Relaxed structures: amorphous SiO2/HfO2 with an oxide layer of 75% Y and 25% Yb

Each slab has the added oxide between SiO2 below and HfO2 above. Learned potentials melted, quenched and relaxed it. DFT then relaxed only its middle, for up to 12 steps.

A slab (Hf24O108Si24Y6Yb2), relaxed in r2SCAN:
164
Lattice="10.5 0 0 0 10.5 0 0 0 29" pbc="T T F"
O 4.016 4.548 5.2
O 1.372 5.433 5.319
O 9.2 5.596 5.272
O 5.059 8.904 5.281
O 6.581 5.103 5.406
O 3.246 7.139 5.379
O 7.426 7.683 5.445
O 7.062 10.428 5.518
O 5.934 2.507 5.564
O 8.515 2.015 5.667
O 2.529 9.743 5.658
O 0.161 3.307 5.84
Si 2.9 5.617 5.787
Si 5.436 4.038 5.871
Si 7.759 6.128 5.854
Si 6.535 8.962 5.947
O 0.315 0.647 5.97
Si 0.003 4.905 5.993
Si 3.629 8.592 5.951
Si 7.073 1.446 6.097
Si 9.963 1.967 6.37
Si 1.467 10.311 6.743
O 2.956 5.472 7.413
O 5.168 4.098 7.487
O 7.894 6.068 7.465
O 0.84 8.974 7.461
O 10.377 5.223 7.592
O 3.792 8.636 7.587
O 6.391 8.9 7.586
O 7.075 1.338 7.716
O 2.117 0.875 7.816
O 5.305 6.587 7.946
O 9.82 1.981 7.99
Si 4.356 5.309 8.211
O 4.625 1.343 8.295
Si 5.158 8.145 8.328
Si 9.157 5.873 8.445
O 9.572 7.424 8.827
Si 0.072 8.702 8.852
Si 3.197 1.15 8.964
Si 6.18 1.426 9.103
O 9.765 10.068 9.239
Si 9.503 1.199 9.422
O 2.988 2.539 9.813
O 4.15 4.932 9.751
O 1.326 8.221 9.79
O 7.947 1.578 9.9
O 8.727 5.161 9.861
O 4.998 8.343 9.905
O 5.75 2.806 10.072
O 3.265 10.435 10.052
O 5.91 0.207 10.21
Si 4.229 3.435 10.362
Si 4.643 9.772 10.595
O 10.397 1.674 10.691
O 0.437 5.947 10.984
Si 1.284 7.366 11.143
Si 9.477 5.366 11.308
Y 7.604 2.682 11.809
O 2.584 6.934 11.92
O 4.066 3.592 11.954
O 9.456 3.975 12.106
O 0.266 8.321 12.053
O 4.445 9.533 12.159
O 8.747 6.508 12.326
Y 0.18 2.2 12.72
O 6.009 1.778 13.051
Si 9.841 7.54 13.102
O 8.713 1.465 13.243
O 6.673 4.428 13.416
Hf 5 3.38 13.599
Si 4.63 8.9 13.64
O 6.119 8.259 13.699
Yb 2.271 6.146 13.844
O 1.802 3.817 13.946
O 8.892 8.58 13.904
O 0.207 6.641 14.106
Yb 6.965 0.25 14.183
Y 7.108 6.487 14.241
O 3.33 8.15 14.235
O 4.268 5.142 14.448
O 4.776 10.191 14.647
O 1.518 1.357 14.731
Si 2.224 2.799 15.121
O 3.891 2.486 15.209
Y 2.736 10.062 15.509
O 8.446 0.063 15.786
O 0.977 8.83 15.814
Hf 9.535 8.915 15.802
O 6.374 1.394 16.043
Si 4.156 5.503 16.015
O 2.661 6.115 16.129
O 8.226 7.262 16.073
O 5.33 6.62 16.235
O 1.825 3.269 16.635
O 4.425 4.276 17.087
Hf 8.253 1.584 17.157
Hf 4.952 2.207 17.156
O 10.266 0.378 17.452
O 2.956 1.081 17.465
O 3.27 8.98 17.497
O 9.743 2.929 17.588
Y 1.509 7.366 17.602
O 6.781 3.039 17.703
O 6.529 8.809 17.716
O 9.812 8.26 17.794
Hf 1.048 1.871 17.874
Hf 4.814 7.614 17.955
Hf 7.961 7.308 18.053
O 8.466 5.457 18.471
O 0.834 5.582 18.592
O 3.371 6.57 18.7
O 8.124 0.604 18.843
O 5.03 0.755 18.751
O 6.198 6.366 18.798
Y 2.906 4.556 18.929
Hf 9.955 4.31 19.123
Hf 3.144 10.193 19.123
Hf 6.619 4.398 19.181
Hf 10.151 9.762 19.188
Hf 6.519 10.024 19.29
O 1.325 0.559 19.433
O 1.195 3.14 19.527
O 4.828 3.475 19.59
O 1.3 8.604 19.573
O 8.257 8.612 19.709
O 4.758 8.824 19.697
O 8.236 3.335 19.804
O 3.029 4.547 21.297
O 6.531 4.548 21.297
O 10.03 4.547 21.296
O 3.028 9.799 21.309
O 6.531 9.798 21.306
O 10.028 9.799 21.311
O 3.03 2.018 21.496
O 6.527 2.019 21.497
O 10.028 2.02 21.498
O 3.029 7.273 21.501
O 6.528 7.272 21.5
O 10.029 7.272 21.502
Hf 1.279 3.133 21.778
Hf 4.779 3.132 21.78
Hf 8.277 3.134 21.779
Hf 1.279 8.387 21.793
Hf 4.78 8.385 21.791
Hf 8.279 8.386 21.792
Hf 3.029 0.55 22.891
Hf 6.528 0.548 22.89
Hf 10.027 0.551 22.892
Hf 3.028 5.795 22.883
Hf 6.528 5.795 22.883
Hf 10.028 5.794 22.883
O 1.279 1.695 23.308
O 4.777 1.693 23.311
O 8.276 1.695 23.309
O 1.278 4.499 23.253
O 4.78 4.499 23.253
O 8.281 4.5 23.253
O 1.279 6.939 23.312
O 4.777 6.939 23.313
O 8.276 6.94 23.312
O 1.28 9.753 23.268
O 4.783 9.751 23.265
O 8.277 9.753 23.267

A slab (Hf24O108Si24Y6Yb2), relaxed in r2SCAN:
164
Lattice="10.5 0 0 0 10.5 0 0 0 29" pbc="T T F"
O 6.726 3.791 5.133
O 4.233 2.712 5.203
O 1.91 1.123 5.592
O 9.252 4.657 5.629
Si 5.255 3.833 5.818
O 4.84 5.424 5.797
O 0.233 6.815 5.946
O 0.331 9.541 5.968
Si 3.357 1.663 6.119
Si 7.985 3.82 6.161
O 4.16 0.255 6.347
O 8.543 8.26 6.422
O 8.288 2.269 6.479
Si 10.364 5.351 6.584
Si 10.164 8.204 6.581
Si 1.011 0.326 6.694
O 1.026 4.237 6.727
O 6.202 9.382 6.821
O 4.175 7.852 6.953
Si 4.406 6.244 7.163
Si 4.647 9.438 7.2
O 10.489 1.35 7.399
O 2.946 2.609 7.4
O 5.408 3.419 7.415
Si 7.622 9.087 7.474
O 7.623 4.59 7.551
O 3.037 5.492 7.553
Si 8.918 1.454 7.718
Si 2.288 4.052 7.728
O 8.337 10.475 7.811
O 1.908 10.267 7.918
O 9.9 5.67 8.117
O 10.433 8.205 8.195
Si 6.268 4.406 8.404
O 5.475 5.844 8.371
O 4.267 9.809 8.741
O 7.386 8.302 8.86
O 8.599 2.178 9.115
Si 10.288 6.881 9.123
O 2.029 3.787 9.33
Si 2.8 10.232 9.295
O 6.466 3.661 9.764
O 2.893 1.233 9.86
O 1.14 6.441 9.854
Si 7.546 2.567 10.315
O 9.327 7.338 10.326
Si 2.486 2.658 10.411
Si 7.92 8.152 10.39
O 2.331 9.272 10.536
O 6.631 1.226 10.6
O 3.261 5.742 11.043
O 6.962 7.118 11.161
O 8.009 9.557 11.237
O 3.725 3.218 11.343
Si 1.709 6.084 11.283
O 1.192 2.424 11.385
O 8.233 3.226 11.573
Si 6.873 0.166 11.809
O 5.702 5.011 11.808
Si 4.151 4.694 11.889
Si 1.881 8.995 12.108
O 0.931 4.928 12.212
O 1.694 7.316 12.349
O 0.446 9.597 12.422
O 5.629 9.852 12.36
Si 6.58 6.251 12.454
Si 0.799 3.317 12.664
O 7.553 1.019 13.014
O 3.031 9.31 13.214
Yb 9.588 0.373 13.37
O 5.707 7.213 13.437
O 10.014 2.726 13.452
O 3.772 4.867 13.456
O 7.555 5.558 13.525
Y 7.712 3.29 13.701
O 1.932 3.214 13.846
Hf 4.83 8.976 13.976
Y 1.944 5.838 14.43
O 0.474 0.497 14.933
Hf 3.782 3.217 14.856
O 5.726 3.63 14.945
O 8.628 9.73 14.954
O 5.601 10.334 15.257
O 0.212 4.886 15.377
Y 5.969 5.893 15.471
O 4.421 7.59 15.534
O 8.236 1.961 15.613
Y 0.582 2.441 15.593
O 1.758 7.407 15.728
O 9.207 7.193 15.844
Y 0.241 9.001 15.754
O 8.193 4.614 15.899
O 3.258 4.716 15.966
Hf 7.356 0.129 16.111
Si 9.478 5.637 16.12
O 2.729 2.074 16.157
Hf 3.18 7.77 17.18
O 2.038 9.502 17.224
Hf 8.202 3.127 17.32
O 6.925 6.494 17.376
O 10.071 2.599 17.566
O 9.821 9.183 17.647
Yb 3.472 0.615 17.653
O 7.208 9.33 17.704
O 4.56 2.554 17.812
O 9.679 5.709 17.764
O 4.484 5.936 17.779
O 4.484 9.211 17.828
O 7.097 1.554 17.93
Hf 3.493 4.213 17.998
Hf 8.516 7.706 18.03
O 1.922 7.009 18.608
O 1.728 4.092 18.794
O 7.035 4.069 18.761
O 1.964 1.067 18.998
Hf 6.001 5.971 19.185
Y 0.786 9.477 19.167
Hf 5.862 2.439 19.301
Hf 0.506 5.785 19.322
Hf 5.843 9.158 19.274
Hf 0.484 2.328 19.378
O 7.231 7.581 19.608
O 4.982 0.582 19.679
O 9.914 7.512 19.719
O 9.933 0.694 19.827
O 4.64 4.176 19.763
O 4.725 7.558 19.821
O 9.916 4.073 19.881
O 0.642 2.363 21.43
O 5.891 2.366 21.429
O 0.639 5.854 21.431
O 5.89 5.856 21.431
O 0.637 9.354 21.427
O 5.887 9.359 21.425
O 3.364 2.356 21.629
O 8.612 2.357 21.623
O 3.362 5.854 21.63
O 8.612 5.856 21.627
O 3.359 9.352 21.623
O 8.611 9.358 21.617
Hf 4.473 0.604 21.911
Hf 9.725 0.607 21.909
Hf 4.478 4.106 21.917
Hf 9.728 4.107 21.913
Hf 4.473 7.604 21.913
Hf 9.724 7.606 21.91
Hf 1.889 2.353 23.017
Hf 7.14 2.355 23.013
Hf 1.888 5.851 23.018
Hf 7.139 5.856 23.016
Hf 1.887 9.35 23.014
Hf 7.139 9.356 23.009
O 0.591 0.608 23.383
O 3.032 0.598 23.436
O 5.842 0.61 23.382
O 8.284 0.604 23.434
O 0.595 4.106 23.391
O 3.037 4.102 23.443
O 5.846 4.109 23.392
O 8.287 4.105 23.437
O 0.591 7.603 23.386
O 3.032 7.603 23.441
O 5.843 7.611 23.384
O 8.284 7.609 23.435

A slab (Hf24O108Si24Y6Yb2), relaxed in r2SCAN:
164
Lattice="10.5 0 0 0 10.5 0 0 0 30" pbc="T T F"
O 2.177 1.953 5.378
O 4.917 3.121 5.641
O 10.025 1.533 5.797
O 7.594 2.522 5.893
O 1.139 9.95 5.899
O 7.888 10.375 6.026
Si 1.027 1.058 6.157
Si 3.613 2.255 6.151
O 4.228 0.771 6.325
Si 8.544 1.323 6.441
O 7.317 7.693 6.423
Si 6.32 3.353 6.478
O 6.665 4.953 6.485
O 0.892 7.412 6.637
O 9.104 5.886 6.758
O 3.289 8.769 6.776
Si 1.653 8.799 6.946
O 0.946 4.78 6.979
Si 7.343 9.203 7.026
Si 7.544 6.204 7.065
Si 0.102 6.146 7.287
Si 4.272 9.977 7.295
O 5.803 9.532 7.417
O 3.107 3.1 7.452
O 1.308 1.248 7.762
O 6.145 2.661 7.956
Si 2.081 4.221 7.987
O 8.712 1.345 8.086
O 3.034 5.487 8.342
O 8.376 9.32 8.306
O 1.35 9.315 8.487
O 7.179 6.339 8.644
O 3.615 0.023 8.68
Si 2.012 0.276 8.874
O 10.498 6.438 8.867
Si 8.544 0.18 9.21
O 1.178 4.044 9.328
Si 6.442 2.275 9.504
O 7.054 0.772 9.691
Si 3.374 5.676 9.901
O 4.777 6.392 9.982
Si 6.365 6.683 10.025
O 4.962 2.145 10.132
Si 0.709 5.465 10.062
O 7.172 3.494 10.32
O 2.002 0.698 10.433
O 6.266 8.277 10.372
O 2.04 6.349 10.522
O 9.335 0.158 10.608
O 3.462 4.213 10.571
Si 4.328 3.087 11.245
O 6.973 5.834 11.264
O 4.374 10.113 11.299
O 0.043 4.86 11.394
Si 5.697 9.21 11.583
Si 3.043 0.526 11.686
Si 6.957 4.253 11.799
Si 8.442 0.516 11.966
O 7.144 9.914 11.992
O 3.552 2.02 12.203
O 5.386 3.814 12.239
O 7.721 1.889 12.269
O 0.413 2.354 12.679
Si 0.603 3.944 12.697
O 5.436 8.487 13.021
O 2.351 10.432 12.99
O 2.18 4.274 13.196
O 7.676 4.282 13.224
O 9.116 0.062 13.371
O 1.357 7.287 13.485
O 9.226 7.841 13.658
O 10.255 4.655 13.901
Hf 7.519 8.898 13.863
Y 3.016 8.589 13.967
Yb 0.666 1.047 14.374
Yb 7.784 1.876 14.425
Y 3.974 3.131 14.412
Si 0.179 7.926 14.427
Y 8.5 5.715 14.677
O 0.801 9.348 14.897
Y 1.488 5.34 14.992
O 5.893 2.519 15.092
O 7.029 7.483 15.146
O 7.057 10.265 15.14
O 9.615 2.146 15.442
O 2.315 2.211 15.371
O 2.974 6.855 15.458
O 10.425 6.8 15.624
O 3.792 9.133 16.099
O 3.97 4.141 16.571
O 8.154 4.571 16.566
Y 6.06 8.894 16.637
O 0.81 4.225 16.823
Si 3.269 7.74 16.757
Y 5.984 2.827 17.264
Hf 2.466 2.792 17.419
Hf 9.601 2.866 17.357
O 4.617 7.13 17.432
O 4.16 1.618 17.542
O 7.881 1.757 17.501
O 0.753 1.641 17.573
O 2.174 7.455 17.958
O 6.957 7.569 18.128
Hf 0.657 5.71 18.315
Hf 7.929 5.775 18.262
O 9.622 7.094 18.283
Hf 4.278 5.407 18.393
O 6.126 4.736 18.467
O 6.057 10.067 18.562
O 2.472 4.62 18.655
O 9.571 4.568 18.732
O 9.512 10.05 18.828
O 2.514 10.061 18.883
Hf 0.757 0.568 19.342
Hf 4.269 0.613 19.309
Hf 7.818 0.695 19.304
O 6.042 1.986 19.511
O 9.537 2.046 19.466
O 2.525 2.063 19.466
Hf 6.15 8.174 19.925
Hf 9.484 8.252 19.931
Hf 2.519 8.235 19.955
O 0.963 6.509 20.123
O 4.297 6.545 20.055
O 7.796 6.535 20.176
O 4.364 9.134 20.208
O 0.763 9.129 20.36
O 7.744 9.252 20.381
O 4.327 3.91 20.929
O 7.806 3.879 21.022
O 0.814 3.865 21.053
O 0.795 1.315 21.246
O 4.264 1.335 21.243
O 7.83 1.354 21.256
Hf 2.564 2.907 21.411
Hf 6.073 2.896 21.42
Hf 9.557 2.908 21.432
O 2.553 7.326 21.845
O 6.055 7.325 21.839
O 9.567 7.322 21.844
Hf 0.825 5.788 22.043
Hf 4.324 5.792 22.042
Hf 7.829 5.79 22.041
O 2.574 4.803 22.54
O 6.075 4.806 22.539
O 9.573 4.799 22.549
O 2.558 9.896 22.521
O 6.063 9.898 22.51
O 9.558 9.892 22.524
Hf 0.803 0.495 23.069
Hf 4.305 0.497 23.059
Hf 7.806 0.497 23.07
O 2.563 1.833 23.224
O 6.062 1.833 23.226
O 9.564 1.829 23.242
Hf 6.061 8.233 23.645
Hf 2.56 8.229 23.65
Hf 9.564 8.225 23.652
O 0.815 6.974 23.789
O 4.314 6.978 23.782
O 7.814 6.98 23.78
O 0.81 9.415 24.37
O 4.316 9.419 24.362
O 7.804 9.418 24.37

A slab (Hf24O108Si24Y6Yb2), relaxed in r2SCAN:
164
Lattice="10.5 0 0 0 10.5 0 0 0 29" pbc="T T F"
O 7.251 0.693 5.188
O 0.292 7.362 5.219
O 4.544 0.043 5.272
O 1.915 9.595 5.344
O 9.718 9.804 5.304
O 3.735 7.748 5.413
O 0.119 4.393 5.636
O 5.562 2.706 5.662
Si 5.759 1.071 5.825
Si 0.486 8.895 5.788
Si 3.477 9.357 5.794
Si 8.717 0.44 5.92
O 9.642 1.796 5.918
O 4.323 5.068 5.918
Si 0.344 5.976 6.115
Si 3.5 6.407 6.375
Si 5.507 4.121 6.534
Si 10.071 3.192 6.631
O 1.92 6.02 6.593
O 6.832 5.11 6.665
O 9.479 6.137 7.045
O 5.866 0.78 7.421
O 8.721 3.647 7.396
O 0.529 8.757 7.423
O 3.595 9.379 7.422
O 8.28 10.356 7.391
Si 8.234 5.179 7.532
O 0.654 3.058 7.847
O 4.152 6.838 7.802
O 6.113 8.684 7.808
O 5.189 3.599 8.042
Si 6.819 10.139 8.075
Si 4.563 8.34 8.226
O 0.574 0.648 8.418
Si 0.458 9.596 8.795
O 7.793 5.739 8.944
Si 0.553 2.09 9.132
Si 5.563 3.609 9.632
O 6.862 10.485 9.646
O 4.308 8.718 9.752
O 1.692 9.026 9.761
O 9.699 9.23 9.785
O 1.88 2.011 10.007
O 9.705 2.368 10.024
O 7.116 3.307 10.137
O 4.564 2.51 10.282
O 5.181 5.102 10.324
Si 2.942 8.374 10.524
O 2.716 4.292 10.695
O 2.928 6.775 10.69
Si 3.051 2.713 10.845
Si 8.619 3.271 10.842
O 6.611 8.129 10.837
Y 7.346 6.168 10.896
Si 6.668 9.699 11.048
O 9.118 4.758 11.192
Si 3.743 5.447 11.191
Si 9.424 8.923 11.371
O 9.169 7.384 11.757
O 8.143 9.938 11.832
O 5.465 10.412 11.911
O 3.17 9.042 12.006
O 2.996 2.146 12.339
O 0.041 9.641 12.322
O 8.533 2.662 12.399
O 4.071 5.375 12.721
Y 0.099 5.651 12.751
Si 4.542 9.498 12.917
O 0.995 3.749 13.105
O 6.624 4.177 13.324
O 1.243 7.361 13.358
Y 9.299 0.742 13.473
Si 1.887 2.472 13.532
O 5.567 8.414 13.454
Hf 1.58 9.214 13.607
O 0.954 1.132 13.732
Si 8.061 3.674 13.747
O 3.583 10.065 14.111
O 8.938 4.991 14.28
Yb 4.743 4.285 14.452
O 8.351 2.444 14.817
O 2.888 2.786 14.787
Y 7.045 7.976 14.881
O 8.592 9.855 14.971
O 5.5 6.263 15.274
O 1.071 9.396 15.489
O 9.367 7.421 15.849
O 3.297 5.154 15.992
O 5.782 3.298 16.083
O 0.014 3.767 16.127
O 3.189 7.777 16.117
Si 4.189 6.495 16.2
Y 3.41 10.114 16.351
Hf 9.502 5.562 16.529
O 5.917 8.711 16.49
Hf 9.8 9.338 16.529
Hf 9.029 2.468 16.718
Yb 2.136 3.355 16.728
O 10 0.856 17.073
O 2.101 1.218 17.171
O 4.725 0.838 17.607
O 0.638 5.878 17.676
O 7.815 6.429 17.71
O 7.512 1.648 17.815
Hf 5.648 2.578 17.809
O 4.684 6.518 17.82
O 8.717 4.13 17.884
Y 2.044 7.654 18.042
O 8.243 9.201 18.032
Hf 6.484 7.949 18.167
O 0.682 9.331 18.205
O 3.807 3.657 18.311
O 3.524 9.11 18.445
Hf 0.945 0.845 18.764
O 0.878 3.071 18.764
O 6.187 4.008 19.203
Hf 7.776 0.235 19.293
Hf 4.49 5.168 19.341
Hf 7.783 5.211 19.342
Hf 4.412 0.019 19.436
Hf 0.785 4.882 19.448
O 6.147 9.33 19.509
O 2.531 6.021 19.715
O 9.578 0.998 19.827
O 2.649 0.983 19.897
O 6.053 1.291 19.904
O 9.627 5.907 19.919
O 6.193 6.466 19.861
O 0.867 5.085 21.515
O 4.366 5.083 21.513
O 7.863 5.085 21.516
O 0.868 10.335 21.512
O 4.365 10.332 21.514
O 7.864 10.335 21.511
O 0.867 2.361 21.708
O 4.365 2.358 21.708
O 7.865 2.361 21.707
O 0.865 7.61 21.706
O 4.365 7.607 21.708
O 7.865 7.609 21.707
Hf 2.615 1.244 21.999
Hf 6.115 1.244 21.998
Hf 9.615 1.247 21.995
Hf 2.614 6.494 21.996
Hf 6.114 6.494 21.999
Hf 9.614 6.495 21.999
Hf 0.867 3.83 23.099
Hf 4.366 3.829 23.097
Hf 7.866 3.83 23.098
Hf 0.866 9.08 23.095
Hf 4.366 9.078 23.097
Hf 7.866 9.08 23.095
O 2.615 2.68 23.526
O 6.116 2.68 23.524
O 9.615 2.682 23.523
O 2.616 5.121 23.47
O 6.113 5.121 23.471
O 9.615 5.123 23.472
O 2.614 7.929 23.521
O 6.115 7.93 23.524
O 9.615 7.933 23.523
O 2.615 10.371 23.471
O 6.116 10.371 23.47
O 9.614 10.373 23.464

A slab (Hf24O108Si24Y6Yb2), relaxed in r2SCAN:
164
Lattice="10.5 0 0 0 10.5 0 0 0 29" pbc="T T F"
O 6.674 5.241 5.16
O 9.338 4.465 5.3
O 5.724 2.921 5.404
O 8.583 6.984 5.389
O 5.652 0.36 5.533
O 3.814 4.537 5.615
O 0.122 8.522 5.631
O 7.84 9.416 5.627
O 0.932 2.723 5.676
Si 8.158 5.497 5.789
O 5.369 8.294 5.779
O 1.144 0.239 5.874
Si 5.435 4.437 5.858
O 3.397 1.702 5.967
O 3.029 6.829 5.996
Si 9.041 8.372 6.045
Si 5.002 1.686 6.15
Si 6.322 9.556 6.193
Si 0.051 3.935 6.254
Si 1.845 1.586 6.376
O 1.177 5.092 6.476
O 2.973 9.179 6.521
Si 1.333 9.261 6.478
Si 2.759 5.348 6.577
Si 4.019 7.942 6.611
O 5.596 4.886 7.42
O 8.157 5.403 7.417
O 9.838 3.473 7.649
O 5.412 1.902 7.695
O 8.956 8.503 7.667
O 6.14 9.698 7.811
O 1.737 1.59 7.996
O 4.577 7.365 8.048
O 0.969 8.95 8.034
O 3.217 5.222 8.16
Si 8.679 4.283 8.467
Si 4.744 5.787 8.473
O 9.903 0.354 8.729
Si 9.995 9.21 8.68
O 7.448 3.324 8.925
Si 6.348 2.189 8.982
Si 0.751 1.133 9.209
Si 6.128 9.998 9.381
O 7.085 0.82 9.483
O 9.291 4.935 9.819
O 4.722 0.048 10.048
O 5.163 5.643 9.974
O 0.29 2.417 10.069
O 5.361 2.604 10.219
O 9.836 8.625 10.159
O 6.622 8.725 10.221
O 1.482 0.137 10.274
Si 4.57 1.386 10.98
O 3.071 1.813 11.331
Si 9.548 5.152 11.442
Si 4.749 5.846 11.519
Si 10.4 2.488 11.637
O 10.294 6.562 11.679
Si 9.849 8.135 11.722
Si 2.048 0.548 11.751
Si 6.745 8.286 11.783
O 8.945 2.018 12.047
O 0.231 4.064 11.992
O 3.292 6.332 12.003
O 5.916 6.912 12.051
O 8.196 4.877 12.24
O 8.278 8.132 12.18
O 5.066 4.51 12.346
O 5.382 1.317 12.386
O 0.868 1.459 12.517
Y 6.998 3.063 12.505
O 2.837 9.97 12.563
O 0.257 8.954 12.744
O 6.066 9.357 12.745
Y 2.468 4.495 13.423
Si 5.986 0.251 13.523
Y 2.424 7.987 13.517
O 7.385 0.939 13.83
Yb 9.53 0.744 14.094
Y 5.691 5.855 14.244
O 6.445 3.601 14.448
O 1.788 6.099 14.521
O 4.459 7.72 14.539
O 4.958 0.219 14.761
O 4.087 4.665 14.938
O 9.534 2.745 15.017
O 1.992 3.33 15.28
O 9.146 9.665 15.466
O 0.745 0.803 15.569
O 2.365 8.864 15.644
Y 4.771 2.514 15.847
Yb 7.934 3.857 15.913
O 7.047 5.852 15.95
Hf 4.441 9.115 16.011
Hf 0.531 2.631 16.384
Y 2.603 5.299 16.502
O 6.353 8.547 16.48
Hf 0.675 9.519 16.453
O 6.75 2.331 16.737
O 9.969 8.065 17.228
Hf 8.148 9.19 17.198
O 4.345 0.273 17.295
O 4.022 3.722 17.466
O 0.857 4.467 17.519
O 4.249 7.212 17.496
O 9.1 3.281 17.631
Hf 6.346 6.63 17.602
O 9.361 0.373 17.736
Hf 7.796 1.719 18.322
O 1.391 9.812 18.258
O 0.925 2.091 18.447
O 7.887 7.499 18.402
O 6.9 10.387 18.423
O 6.385 4.931 18.531
O 1.463 6.994 18.767
Hf 10.361 3.777 19.135
Hf 9.994 7.358 19.123
Hf 4.984 0.434 19.18
Hf 4.926 3.776 19.244
Hf 0.163 0.407 19.301
Hf 3.268 7.363 19.259
O 6.25 2.184 19.412
O 9.464 5.517 19.708
O 3.985 9.172 19.747
O 3.843 2.013 19.77
O 9.251 2.067 19.817
O 3.852 5.534 19.761
O 9.504 9.17 19.793
O 0.016 0.337 21.398
O 5.264 0.328 21.393
O 0.01 3.845 21.395
O 5.259 3.831 21.388
O 5.266 7.327 21.396
O 0.018 7.351 21.405
O 2.735 0.335 21.59
O 7.985 0.335 21.594
O 2.729 3.834 21.581
O 7.982 3.841 21.588
O 2.736 7.337 21.593
O 7.988 7.339 21.6
Hf 3.846 2.085 21.87
Hf 9.095 2.09 21.875
Hf 3.849 5.584 21.871
Hf 9.1 5.59 21.884
Hf 3.851 9.085 21.877
Hf 9.104 9.09 21.889
Hf 1.262 0.338 22.983
Hf 6.511 0.333 22.981
Hf 1.262 3.838 22.978
Hf 6.507 3.834 22.976
Hf 1.267 7.339 22.988
Hf 6.513 7.332 22.985
O 5.21 2.085 23.347
O 10.461 2.097 23.349
O 5.214 5.577 23.35
O 2.405 2.089 23.4
O 7.652 2.086 23.4
O 2.411 5.584 23.399
O 7.657 5.582 23.409
O 10.469 5.594 23.358
O 2.411 9.09 23.405
O 5.216 9.081 23.354
O 7.657 9.086 23.411
O 10.467 9.098 23.369

A slab (Hf24O108Si24Y6Yb2), relaxed in r2SCAN:
164
Lattice="10.5 0 0 0 10.5 0 0 0 29" pbc="T T F"
O 9.456 5.36 5.3
O 6.75 5.894 5.322
O 4.896 7.964 5.296
O 4.37 0.25 5.597
O 0.571 7.324 5.597
O 1.628 4.806 5.683
O 2.514 9.02 5.698
O 4.18 5.397 5.754
Si 5.356 6.507 5.915
O 3.513 2.834 6.041
Si 0.357 5.767 6.036
Si 4.083 9.208 6.021
O 6.089 2.103 6.063
Si 8.049 5.33 6.127
O 0.042 10.028 6.051
Si 1.043 8.726 6.257
Si 4.574 1.642 6.415
Si 3.06 4.377 6.355
O 7.927 3.803 6.635
O 8.487 1.21 6.832
Si 7.349 2.369 7.044
Si 9.803 0.37 7.254
O 8.207 6.273 7.447
O 5.62 6.753 7.498
O 4.476 9.098 7.601
O 0.142 5.611 7.656
O 1.114 8.47 7.849
O 4.504 1.344 8.019
O 0.369 1.413 7.959
O 2.906 4.525 7.978
Si 4.758 7.742 8.435
O 9.441 9.755 8.383
O 6.78 2.412 8.58
Si 9.351 6.058 8.561
O 3.315 7.041 8.602
Si 0.017 8.71 9.007
Si 5.553 1.543 9.28
Si 3.149 5.538 9.266
O 9.674 7.373 9.464
Si 0.449 1.645 9.566
O 8.933 4.932 9.621
O 6.276 0.189 9.759
O 5.56 7.868 9.822
O 1.86 0.93 10.033
O 0.34 3.204 9.984
O 4.525 5.448 10.197
O 9.734 0.947 10.289
O 2.024 5.412 10.45
O 0.692 9.021 10.418
O 5.191 2.464 10.552
Si 9.572 3.919 10.72
Si 5.47 6.643 10.878
Si 1.697 10.172 11.027
Y 7.823 0.685 11.098
O 3.022 9.282 11.209
O 8.406 3.063 11.437
O 6.759 5.894 11.368
O 10.352 4.896 11.807
Y 6.222 3.836 11.901
Si 1.479 5.199 11.987
Y 9.716 7.399 12.09
O 8.999 9.541 12.089
O 4.747 7.401 12.187
O 1.043 0.169 12.405
Si 3.984 8.868 12.423
O 5.068 10.075 12.43
O 1.335 6.595 12.801
O 2.167 3.993 12.883
O 6.715 1.581 12.978
Si 10.124 10.201 13.095
O 4.151 1.97 13.333
Si 5.329 0.834 13.431
O 4.626 4.565 13.462
O 8.453 6.771 13.482
O 9.489 0.975 13.815
Si 3.509 3.424 13.759
O 3.256 8.519 13.819
O 7.379 4.225 13.851
O 0.092 8.866 13.896
Hf 8.273 2.497 14.29
Y 4.804 6.606 14.516
O 5.53 0.022 14.817
Hf 1.503 7.744 14.806
Hf 8.427 5.585 14.958
O 9.612 3.781 15.085
O 2.988 3.255 15.281
O 2.813 6.233 15.316
O 10.415 6.432 15.389
Y 1.158 4.526 15.625
O 6.712 6.456 15.642
O 7.204 1.988 15.773
O 3.167 0.132 15.924
Si 4.566 9.899 15.977
O 4.637 8.282 16.183
O 1.451 8.232 16.708
Y 3.005 1.872 17.212
O 1.03 3.131 17.308
O 5.279 0.069 17.357
O 8.527 5.552 17.354
O 4.92 5.666 17.513
Yb 3.185 6.981 17.535
O 8.678 0.407 17.582
Hf 6.834 1.536 17.619
O 1.437 5.671 17.568
Yb 10.23 7.096 17.606
O 1.217 0.625 17.687
Hf 6.74 6.735 17.66
O 8.248 8.118 17.814
Hf 10.129 1.831 18.109
O 5.421 2.829 18.083
O 8.247 2.847 18.212
O 5.871 8.056 18.887
O 3.156 8.617 18.874
O 3.095 3.309 18.974
Hf 1.466 4.416 19.114
Hf 4.777 4.436 19.082
Hf 8.655 4.537 19.145
O 10.419 8.622 19.103
Hf 8.619 9.616 19.081
Hf 1.554 9.792 19.084
Hf 4.884 9.683 19.186
O 6.774 5.439 19.439
O 6.762 0.329 19.511
O 10.306 3.27 19.52
O 10.194 5.827 19.547
O 3.253 0.529 19.58
O 3.189 5.772 19.583
O 10.16 0.553 19.674
O 1.472 4.584 21.222
O 4.979 4.585 21.224
O 8.473 4.581 21.226
O 1.472 9.834 21.222
O 4.982 9.834 21.223
O 8.473 9.832 21.226
O 1.471 1.858 21.415
O 4.974 1.859 21.417
O 8.471 1.857 21.422
O 1.474 7.109 21.414
O 4.976 7.109 21.418
O 8.474 7.108 21.42
Hf 3.224 0.745 21.706
Hf 6.723 0.742 21.711
Hf 10.222 0.743 21.709
Hf 3.225 5.995 21.706
Hf 6.725 5.992 21.71
Hf 10.223 5.993 21.708
Hf 1.473 3.329 22.804
Hf 4.974 3.329 22.806
Hf 8.473 3.328 22.809
Hf 1.476 8.579 22.805
Hf 4.977 8.579 22.807
Hf 8.476 8.578 22.809
O 3.222 2.181 23.23
O 6.721 2.178 23.236
O 10.224 2.18 23.233
O 3.223 4.621 23.176
O 6.723 4.619 23.183
O 10.222 4.621 23.18
O 3.225 7.431 23.231
O 6.725 7.428 23.235
O 10.227 7.43 23.232
O 3.225 9.871 23.175
O 6.724 9.869 23.185
O 10.224 9.871 23.181
